Relaxed structures from a DFT study of HBr adsorbed on α-cristobalite SiO2(101) with 4.9 Si-CH3 per nm²

They can include metastable forms and reference structures, such as a clean host or a free molecule. Learned potentials proposed many of the starting structures, and made any amorphous part.

A slab (BrC8H33O56Si32), relaxed in r2SCAN+rVV10 with the first 40 atoms held:
130
Lattice="12.8567 0 0 -2.0524 12.6918 0 0 0 26" pbc="T T F"
H 7.08 2.814 5
H 3.353 5.987 5
H -0.375 9.16 5
H 8.755 12.333 5
H 1.73 0.184 5.474
H 10.859 3.357 5.474
H 7.132 6.53 5.474
H 3.405 9.703 5.474
O 5.86 1.102 6.332
O 2.133 4.275 6.332
O 11.262 7.448 6.332
O 7.535 10.621 6.332
Si 6.589 2.542 6.355
Si 2.862 5.715 6.355
Si -0.866 8.888 6.355
Si 8.264 12.061 6.355
Si 2.254 0.294 6.843
O 9.267 0.518 6.773
Si 11.383 3.467 6.843
O 5.539 3.691 6.773
Si 7.656 6.64 6.843
O 1.812 6.864 6.773
Si 3.929 9.813 6.843
O 10.941 10.037 6.773
O 0 2.816 6.898
O 9.129 5.989 6.898
O 5.402 9.162 6.898
O 1.675 12.335 6.898
Si 5.232 0.017 7.345
O 2.383 1.84 7.29
Si 1.505 3.19 7.345
O 11.512 5.013 7.29
Si 10.634 6.363 7.345
O 7.785 8.186 7.29
Si 6.907 9.536 7.345
O 4.058 11.358 7.29
O 7.806 2.577 7.414
O 4.078 5.75 7.414
O 0.351 8.923 7.414
O 9.48 12.096 7.414
Si 9.103 1.719 7.84
Si 5.375 4.893 7.845
Si 1.648 8.066 7.84
Si 10.777 11.239 7.842
O 10.408 2.672 7.865
O 6.681 5.844 7.866
O 2.953 9.018 7.865
O -0.774 12.192 7.865
O 5.287 0.626 8.841
O 1.544 3.809 8.839
O 10.681 6.984 8.839
O 6.946 10.161 8.839
O 8.886 1.117 9.317
O 5.17 4.307 9.338
O 1.435 7.461 9.316
O 10.564 10.644 9.323
Si 4.752 0.373 10.34
Si 1.015 3.547 10.34
O 9.386 5.283 10.339
Si 10.142 6.709 10.335
O 5.666 8.454 10.345
Si 6.414 9.884 10.337
O 0.275 2.115 10.382
O 1.919 11.656 10.389
O 3.74 1.57 10.729
O 11.01 0.596 10.805
Si 9.544 1.272 10.782
Si 5.819 4.47 10.806
O -0.016 4.711 10.767
O 3.546 6.943 10.822
Si 2.084 7.627 10.783
O 9.109 7.872 10.764
O -0.18 10.113 10.822
Si -1.644 10.793 10.793
O 5.379 11.043 10.779
O 7.275 3.784 10.863
O 9.697 2.826 11.206
O 2.245 9.184 11.195
O -1.488 12.345 11.231
Si 8.785 4.163 11.349
O 5.954 6.013 11.263
O 5.961 0.404 11.416
Si 12.492 0.982 11.352
O 2.24 3.595 11.4
O 11.347 6.734 11.418
Si 5.029 7.353 11.353
O 7.628 9.913 11.408
Si 1.307 10.502 11.351
O 8.581 0.523 11.835
Si 3.538 2.728 11.843
O 1.108 6.893 11.836
O 10.243 10.041 11.84
O 4.844 3.717 11.875
Si -0.18 5.906 11.857
Si 8.944 9.067 11.854
Si 5.226 12.247 11.861
C 12.386 1.546 13.105
C 8.773 4.751 13.093
C 4.929 7.984 13.079
H 4.141 8.737 13.134
C 1.231 11.025 13.119
H 11.555 2.245 13.214
H 7.974 5.48 13.237
H 0.368 11.675 13.278
H 0.435 2.048 13.448
H 9.712 5.23 13.372
H 5.858 8.447 13.415
H 2.121 11.567 13.44
H 2.553 1.257 13.528
C 3.321 2.03 13.53
C -0.321 5.269 13.579
C 8.767 8.435 13.573
C 5.057 11.642 13.59
H 5.278 4.226 13.677
H 11.766 4.506 13.686
H 7.95 7.721 13.675
H 4.236 10.937 13.715
H 12.196 0.697 13.766
H 8.59 3.925 13.782
H 4.681 7.18 13.775
H 1.113 10.151 13.764
H 4.252 1.576 13.879
H 0.633 4.829 13.879
H 9.689 7.935 13.879
H 5.978 11.141 13.897
H 3.035 2.796 14.253
H -0.544 6.082 14.274
H 8.589 9.259 14.267
H 4.894 12.482 14.269
Br 5.52 4.585 15.052

A slab (BrC8H33O56Si32), relaxed in r2SCAN+rVV10 with the first 40 atoms held:
130
Lattice="12.8567 0 0 -2.0524 12.6918 0 0 0 26" pbc="T T F"
H 7.08 2.814 5
H 3.353 5.987 5
H -0.375 9.16 5
H 8.755 12.333 5
H 1.73 0.184 5.474
H 10.859 3.357 5.474
H 7.132 6.53 5.474
H 3.405 9.703 5.474
O 5.86 1.102 6.332
O 2.133 4.275 6.332
O 11.262 7.448 6.332
O 7.535 10.621 6.332
Si 6.589 2.542 6.355
Si 2.862 5.715 6.355
Si -0.866 8.888 6.355
Si 8.264 12.061 6.355
Si 2.254 0.294 6.843
O 9.267 0.518 6.773
Si 11.383 3.467 6.843
O 5.539 3.691 6.773
Si 7.656 6.64 6.843
O 1.812 6.864 6.773
Si 3.929 9.813 6.843
O 10.941 10.037 6.773
O 0 2.816 6.898
O 9.129 5.989 6.898
O 5.402 9.162 6.898
O 1.675 12.335 6.898
Si 5.232 0.017 7.345
O 2.383 1.84 7.29
Si 1.505 3.19 7.345
O 11.512 5.013 7.29
Si 10.634 6.363 7.345
O 7.785 8.186 7.29
Si 6.907 9.536 7.345
O 4.058 11.358 7.29
O 7.806 2.577 7.414
O 4.078 5.75 7.414
O 0.351 8.923 7.414
O 9.48 12.096 7.414
Si 9.103 1.72 7.842
Si 5.375 4.893 7.84
Si 1.649 8.064 7.847
Si 10.777 11.239 7.84
O 10.408 2.673 7.865
O 6.681 5.844 7.865
O 2.953 9.018 7.866
O -0.774 12.191 7.865
O 5.266 0.628 8.843
O 1.561 3.801 8.841
O 10.667 6.985 8.836
O 6.957 10.175 8.832
O 8.893 1.131 9.326
O 5.154 4.299 9.319
O 1.456 7.47 9.34
O 10.564 10.637 9.319
Si 4.733 0.374 10.345
Si 1.022 3.548 10.338
Si 10.149 6.731 10.341
O 5.655 8.463 10.297
Si 6.409 9.891 10.322
O 0.257 2.131 10.387
O 9.418 5.296 10.408
O 1.923 11.64 10.388
O -0.009 4.732 10.718
O 11.004 0.607 10.828
Si 9.538 1.282 10.798
O 3.711 1.551 10.762
O 7.28 3.78 10.795
Si 5.815 4.459 10.782
Si 2.096 7.628 10.814
O 9.112 7.89 10.764
O -0.189 10.114 10.834
Si -1.649 10.802 10.789
O 5.374 11.048 10.763
O 3.562 6.963 10.894
O 9.685 2.832 11.244
O 5.981 6.014 11.202
O -1.485 12.355 11.206
Si 5.079 7.359 11.34
O 2.217 9.176 11.257
O 5.953 0.405 11.409
Si 12.493 0.988 11.356
O 2.228 3.592 11.419
Si 8.755 4.162 11.362
O 11.392 6.802 11.378
O 7.611 9.91 11.409
Si 1.293 10.513 11.369
O 8.569 0.522 11.839
O 4.849 3.718 11.839
Si -0.196 5.896 11.83
O 10.226 10.07 11.84
Si 3.55 2.744 11.859
O 1.143 6.839 11.876
Si 8.939 9.083 11.854
Si 5.214 12.246 11.852
C 12.42 1.519 13.121
C 8.611 4.72 13.116
C 5.137 8.009 13.065
C 1.206 11.08 13.122
H 7.73 5.357 13.22
H 5.972 8.697 13.202
H 0.364 11.763 13.246
H 11.615 2.241 13.261
H 4.219 8.552 13.297
H 2.108 11.601 13.442
H 0.49 1.981 13.462
H 11.481 4.556 13.481
C -0.485 5.185 13.5
H 9.472 5.29 13.462
H 2.198 6.316 13.535
C 3.386 2.096 13.572
C 8.783 8.439 13.572
C 5.032 11.623 13.574
H 2.606 1.34 13.656
H 8 7.688 13.668
H 4.24 10.881 13.668
H 12.213 0.658 13.76
H 8.48 3.861 13.778
H 0.352 4.562 13.815
H 5.232 7.203 13.793
H 1.048 10.229 13.789
H 4.329 1.64 13.88
H 9.728 7.985 13.875
H 5.965 11.162 13.904
H 3.16 2.908 14.266
H -0.628 5.96 14.255
H 8.565 9.25 14.271
H 4.811 12.449 14.254
Br 2.749 5.961 14.813

A slab (BrC8H33O56Si32), relaxed in r2SCAN+rVV10 with the first 40 atoms held:
130
Lattice="12.8567 0 0 -2.0524 12.6918 0 0 0 26" pbc="T T F"
H 7.08 2.814 5
H 3.353 5.987 5
H -0.375 9.16 5
H 8.755 12.333 5
H 1.73 0.184 5.474
H 10.859 3.357 5.474
H 7.132 6.53 5.474
H 3.405 9.703 5.474
O 5.86 1.102 6.332
O 2.133 4.275 6.332
O 11.262 7.448 6.332
O 7.535 10.621 6.332
Si 6.589 2.542 6.355
Si 2.862 5.715 6.355
Si -0.866 8.888 6.355
Si 8.264 12.061 6.355
Si 2.254 0.294 6.843
O 9.267 0.518 6.773
Si 11.383 3.467 6.843
O 5.539 3.691 6.773
Si 7.656 6.64 6.843
O 1.812 6.864 6.773
Si 3.929 9.813 6.843
O 10.941 10.037 6.773
O 0 2.816 6.898
O 9.129 5.989 6.898
O 5.402 9.162 6.898
O 1.675 12.335 6.898
Si 5.232 0.017 7.345
O 2.383 1.84 7.29
Si 1.505 3.19 7.345
O 11.512 5.013 7.29
Si 10.634 6.363 7.345
O 7.785 8.186 7.29
Si 6.907 9.536 7.345
O 4.058 11.358 7.29
O 7.806 2.577 7.414
O 4.078 5.75 7.414
O 0.351 8.923 7.414
O 9.48 12.096 7.414
Si 9.103 1.72 7.845
Si 5.375 4.893 7.84
Si 1.648 8.066 7.841
Si 10.778 11.238 7.84
O 10.409 2.671 7.866
O 6.68 5.846 7.865
O 2.953 9.018 7.865
O -0.774 12.191 7.865
O 5.272 0.636 8.839
O 1.552 3.811 8.84
O 10.673 6.987 8.839
O 6.962 10.146 8.841
O 8.897 1.133 9.337
O 5.162 4.289 9.317
O 1.435 7.47 9.322
O 10.562 10.636 9.318
Si 4.743 0.374 10.34
O 0.257 2.109 10.34
Si 1.013 3.536 10.336
O 9.395 5.28 10.345
Si 10.143 6.71 10.338
Si 6.428 9.892 10.34
O 5.647 8.483 10.387
O 1.951 11.634 10.383
O 5.415 11.088 10.73
Si 9.547 1.295 10.804
O 3.713 1.538 10.767
O 7.275 3.77 10.822
Si 5.812 4.454 10.784
O -0.02 4.698 10.765
O 3.549 6.94 10.82
Si 2.084 7.62 10.792
O 9.108 7.869 10.779
O -0.171 10.115 10.806
Si -1.637 10.791 10.783
O 11.003 0.608 10.859
O 5.973 6.011 11.196
O 2.241 9.171 11.229
O -1.485 12.344 11.207
Si 12.511 0.99 11.348
O 9.682 2.839 11.261
O 5.969 0.423 11.4
O 2.219 3.561 11.417
Si 8.758 4.178 11.352
O 11.357 6.739 11.408
Si 5.035 7.33 11.351
O 7.637 9.922 11.415
Si 1.312 10.501 11.352
O 4.837 3.719 11.837
O 1.115 6.868 11.839
O 10.256 10.041 11.835
Si 5.214 12.247 11.843
O 8.573 0.543 11.875
Si 3.548 2.733 11.858
Si -0.184 5.894 11.855
Si 8.954 9.074 11.861
C 12.492 1.578 13.092
C 8.662 4.807 13.079
H 7.875 5.561 13.138
C 4.957 7.856 13.117
C 1.209 11.061 13.107
H 11.694 2.308 13.23
H 0.375 11.757 13.22
H 4.09 8.501 13.275
H 0.574 2.054 13.377
H 9.592 5.268 13.413
H 5.843 8.405 13.437
H 2.113 11.567 13.447
H 4.232 10.772 13.527
C 4.997 11.549 13.53
C 3.405 2.095 13.579
C -0.359 5.263 13.575
C 8.783 8.468 13.59
H 9.006 1.059 13.684
H 2.635 1.332 13.683
H 11.683 4.548 13.679
H 7.958 7.767 13.714
H 12.302 0.751 13.78
H 8.413 4.003 13.774
H 4.844 6.983 13.764
H 1.025 10.21 13.766
H 4.358 1.654 13.881
H 0.565 4.765 13.88
H 9.701 7.962 13.896
H 5.929 11.1 13.881
H 3.18 2.907 14.274
H -0.537 6.088 14.268
H 8.623 9.308 14.269
H 4.706 12.315 14.252
Br 9.246 1.404 15.062
